Relaxed structures from a DFT study of the Σ3 (110) twist grain boundary in fcc Ag

They can include metastable forms and reference structures, such as a clean host or a free molecule. Learned potentials proposed many of the starting structures, and made any amorphous part.

One form of the boundary (Ag112), relaxed in r2SCAN:
112
Lattice="10.0553 0 0.0002 0 7.1102 0.0021 -3.3734 -2.3221 27.8013" pbc="T T T"
Ag 1.254 0.006 0.743
Ag 6.289 -0.006 0.719
Ag 2.936 2.372 0.731
Ag 7.977 2.358 0.713
Ag 4.594 4.747 0.729
Ag 9.63 4.744 0.724
Ag 5.457 2.365 2.14
Ag 7.116 4.736 2.143
Ag 3.772 0.005 2.211
Ag 8.8 -0.006 2.204
Ag 0.425 2.368 2.18
Ag 2.082 4.75 2.186
Ag 7.976 2.346 3.608
Ag 2.923 2.361 3.609
Ag -0.417 4.754 3.614
Ag 4.589 4.76 3.614
Ag 1.26 0.003 3.692
Ag 6.288 -0.004 3.664
Ag 5.44 2.364 4.966
Ag 7.121 4.739 4.977
Ag 0.394 2.351 5.08
Ag 2.107 4.763 5.086
Ag 3.83 -0.029 5.214
Ag 8.753 0.021 5.202
Ag 2.934 2.376 6.447
Ag 7.848 2.453 6.484
Ag 4.706 4.637 6.492
Ag -0.445 4.729 6.465
Ag 1.265 -0.005 6.656
Ag 5.37 1.151 7.442
Ag 7.168 6.038 7.415
Ag 0.345 2.424 7.924
Ag 2.134 4.661 7.934
Ag 6.288 3.588 8.689
Ag 2.81 1.117 8.878
Ag 7.954 1.211 8.925
Ag 4.579 5.956 8.89
Ag -0.323 6.07 8.855
Ag -1.201 3.619 10.136
Ag 3.712 3.55 10.142
Ag 5.411 1.228 10.281
Ag 7.133 5.933 10.264
Ag 0.402 1.216 10.407
Ag 2.085 5.945 10.378
Ag 6.278 3.582 11.643
Ag 1.248 3.581 11.687
Ag -0.442 5.935 11.743
Ag 4.607 5.936 11.731
Ag 2.932 1.225 11.761
Ag 7.944 1.227 11.765
Ag -1.265 3.58 13.133
Ag 3.753 3.581 13.128
Ag 0.413 1.214 13.248
Ag 5.44 1.215 13.179
Ag 2.079 5.954 13.209
Ag 7.115 5.953 13.162
Ag -0.433 -1.157 14.64
Ag 4.603 -1.158 14.593
Ag 1.242 3.582 14.623
Ag 6.27 3.582 14.554
Ag 2.93 1.216 14.674
Ag 7.947 1.216 14.669
Ag -1.261 3.57 16.037
Ag 3.75 3.572 16.041
Ag 2.075 -1.14 16.071
Ag 7.125 -1.139 16.059
Ag 5.435 1.215 16.115
Ag 0.404 1.215 16.159
Ag 4.598 -1.149 17.424
Ag 6.28 3.58 17.395
Ag -0.451 -1.137 17.538
Ag 1.272 3.569 17.521
Ag 2.971 1.246 17.66
Ag 7.883 1.177 17.666
Ag 7.006 -1.273 18.947
Ag 2.103 -1.16 18.912
Ag -1.272 3.586 18.877
Ag 3.872 3.679 18.924
Ag 0.394 1.208 19.113
Ag 4.548 0.135 19.868
Ag 6.338 2.372 19.878
Ag -0.485 -1.242 20.387
Ag 1.312 3.645 20.36
Ag 5.418 4.801 21.146
Ag 7.127 0.067 21.337
Ag 1.977 0.159 21.31
Ag -1.166 2.343 21.318
Ag 3.748 2.42 21.355
Ag -2.071 4.775 22.6
Ag 2.853 4.826 22.588
Ag 4.575 0.033 22.716
Ag 6.288 2.445 22.722
Ag -0.438 0.058 22.825
Ag 1.242 2.432 22.836
Ag 0.394 4.801 24.138
Ag 5.423 4.793 24.11
Ag 2.093 0.037 24.188
Ag 7.099 0.043 24.188
Ag -1.293 2.45 24.194
Ag 3.759 2.435 24.193
Ag 4.601 0.046 25.616
Ag 6.258 2.428 25.622
Ag -2.118 4.802 25.598
Ag 2.911 4.791 25.591
Ag -0.433 0.06 25.659
Ag 1.226 2.431 25.662
Ag 2.088 0.049 27.073
Ag -2.948 0.053 27.078
Ag -1.294 2.439 27.089
Ag 3.747 2.424 27.071
Ag 0.394 4.802 27.083
Ag 5.429 4.791 27.059

The cleaved cell (Ag10), relaxed in r2SCAN:
10
Lattice="3.3518 -2.3701 0 1.6759 2.3701 0 0 0 27.5135" pbc="T T F"
Ag 2.512 -0.007 7.289
Ag 1.675 2.364 8.603
Ag 2.516 -0.002 10.119
Ag 0.003 0 11.556
Ag 2.519 0.002 13.036
Ag 0.006 0.003 14.478
Ag 2.521 0.005 15.957
Ag 0.009 0.008 17.395
Ag 2.525 0.011 18.911
Ag 0.012 0.012 20.224
